Relaxed crystal structures

MnO (P-6m2), relaxed in r2SCAN+U:
{"group": "P-6m2", "cell": {"a": 3.119, "c": 20.904}, "sites": [["Mn", "2i", "2/3", "1/3", 0.0639], ["Mn", "2g", 0, 0, 0.1862], ["Mn", "2h", "1/3", "2/3", 0.3085], ["Mn", "2h", "1/3", "2/3", 0.4362], ["O", "1a", 0, 0, 0], ["O", "2h", "1/3", "2/3", 0.125], ["O", "2i", "2/3", "1/3", 0.2474], ["O", "2g", 0, 0, 0.3724], ["O", "1f", "2/3", "1/3", 0.5]]}

MnO (Pmn21), relaxed in r2SCAN+U:
{"group": "Pmn2_1", "cell": {"a": 3.434, "b": 17.483, "c": 4.588}, "sites": [["Mn", "2a", 0, 0.0487, 0.002], ["Mn", "2a", 0.5, 0.144, 0.5034], ["Mn", "2a", 0, 0.2428, 0], ["Mn", "2a", 0.5, 0.3349, 0.4898], ["Mn", "2a", 0, 0.4548, 0.7242], ["O", "2a", 0.5, 0.048, 0.2476], ["O", "2a", 0, 0.1451, 0.748], ["O", "2a", 0.5, 0.24, 0.2441], ["O", "2a", 0, 0.3363, 0.7429], ["O", "2a", 0.5, 0.4528, 0.4723]]}

MnO (Pmn21), relaxed in PBE+U:
{"group": "Pmn2_1", "cell": {"a": 3.491, "b": 17.648, "c": 4.717}, "sites": [["Mn", "2a", 0, 0.0486, 0.002], ["Mn", "2a", 0.5, 0.1442, 0.5031], ["Mn", "2a", 0, 0.2427, 0.0013], ["Mn", "2a", 0.5, 0.3342, 0.4991], ["Mn", "2a", 0, 0.4559, 0.7177], ["O", "2a", 0.5, 0.0481, 0.2465], ["O", "2a", 0, 0.1451, 0.7468], ["O", "2a", 0.5, 0.2406, 0.2438], ["O", "2a", 0, 0.3362, 0.7441], ["O", "2a", 0.5, 0.4533, 0.4748]]}
